Relaxed surfaces of AlLiPd2 (Fm-3m)

Miller indices refer to the conventional cell with roughly a = 6.0 Å. A slab's termination, or an adsorbate's site, needn't be the most stable one. Unless it was free, the lattice is the bulk crystal's, which may come from another functional.

A (110) slab (4 Al, 4 Li and 8 Pd atoms), relaxed in RPBE:
16
Lattice="4.3084 0 0 0 6.0929 0 0 0 20.7425" pbc="T T F"
Li 0 3.046 6.76
Al 0 0 7.2
Pd 2.154 1.458 7.261
Pd 2.154 4.635 7.261
Li 2.154 0 9.326
Pd 0 1.556 9.293
Al 2.154 3.046 9.31
Pd 0 4.537 9.293
Al 0 0 11.432
Pd 2.154 1.491 11.45
Li 0 3.046 11.417
Pd 2.154 4.602 11.45
Pd 0 1.588 13.482
Al 2.154 3.046 13.542
Pd 0 4.505 13.482
Li 2.154 0 13.983

A (110) slab with CO added as an adsorbate (8 Al, 1 C, 8 Li, 1 O and 16 Pd atoms), relaxed in RPBE with the first 16 atoms held:
34
Lattice="4.3084 6.0929 0 -4.3084 6.0929 0 0 0 20.7425" pbc="T T F"
Li 0 3.046 5.51
Li 0 9.139 5.51
Al 0 0 5.95
Pd -2.154 4.635 6.011
Pd 2.154 4.635 6.011
Al 0 6.093 5.95
Pd -2.154 7.551 6.011
Pd 2.154 7.551 6.011
Pd 0 1.556 8.043
Pd 0 4.537 8.043
Pd 0 7.649 8.043
Pd 0 10.63 8.043
Al -2.154 3.046 8.06
Al 2.154 3.046 8.06
Li -2.154 6.093 8.076
Li 2.154 6.093 8.076
Li 0.001 3.072 10.177
Pd -2.14 4.604 10.201
Pd 2.143 4.604 10.202
Al -4.307 6.093 10.213
Al 0.002 6.093 10.151
Pd -2.14 7.582 10.202
Pd 2.143 7.582 10.202
Li 0.002 9.115 10.177
Pd 0.003 1.68 12.217
Pd 0.003 10.508 12.217
Al -2.151 3.048 12.289
Al -2.151 9.139 12.289
Pd 0.004 4.647 12.367
Pd 0.004 7.541 12.367
Li -2.275 6.094 12.719
Li 2.281 6.093 12.719
C 0.005 6.093 13.89
O 0.002 6.093 15.069

A (110) slab with CO added as an adsorbate (8 Al, 1 C, 8 Li, 1 O and 16 Pd atoms), relaxed in RPBE with the first 16 atoms held:
34
Lattice="4.3084 6.0929 0 -4.3084 6.0929 0 0 0 20.7425" pbc="T T F"
Li 0 3.046 5.51
Li 0 9.139 5.51
Al 0 0 5.95
Pd -2.154 4.635 6.011
Pd 2.154 4.635 6.011
Al 0 6.093 5.95
Pd -2.154 7.551 6.011
Pd 2.154 7.551 6.011
Pd 0 1.556 8.043
Pd 0 4.537 8.043
Pd 0 7.649 8.043
Pd 0 10.63 8.043
Al -2.154 3.046 8.06
Al 2.154 3.046 8.06
Li -2.154 6.093 8.076
Li 2.154 6.093 8.076
Li -0.001 3.062 10.19
Pd -2.121 4.604 10.217
Pd 2.118 4.604 10.218
Al -0.001 6.1 10.182
Pd -2.153 7.578 10.192
Pd 2.151 7.577 10.192
Li -0.001 9.141 10.167
Al -0.001 12.176 10.178
Pd -0.001 1.595 12.215
Pd -0.001 10.585 12.223
Pd -0.002 7.68 12.252
Al -2.14 9.124 12.272
Al 2.137 9.124 12.272
Pd -0.003 4.557 12.435
Li -2.19 6.096 12.705
Li 2.187 6.095 12.706
C -0.004 5.21 14.262
O -0.004 5.408 15.407
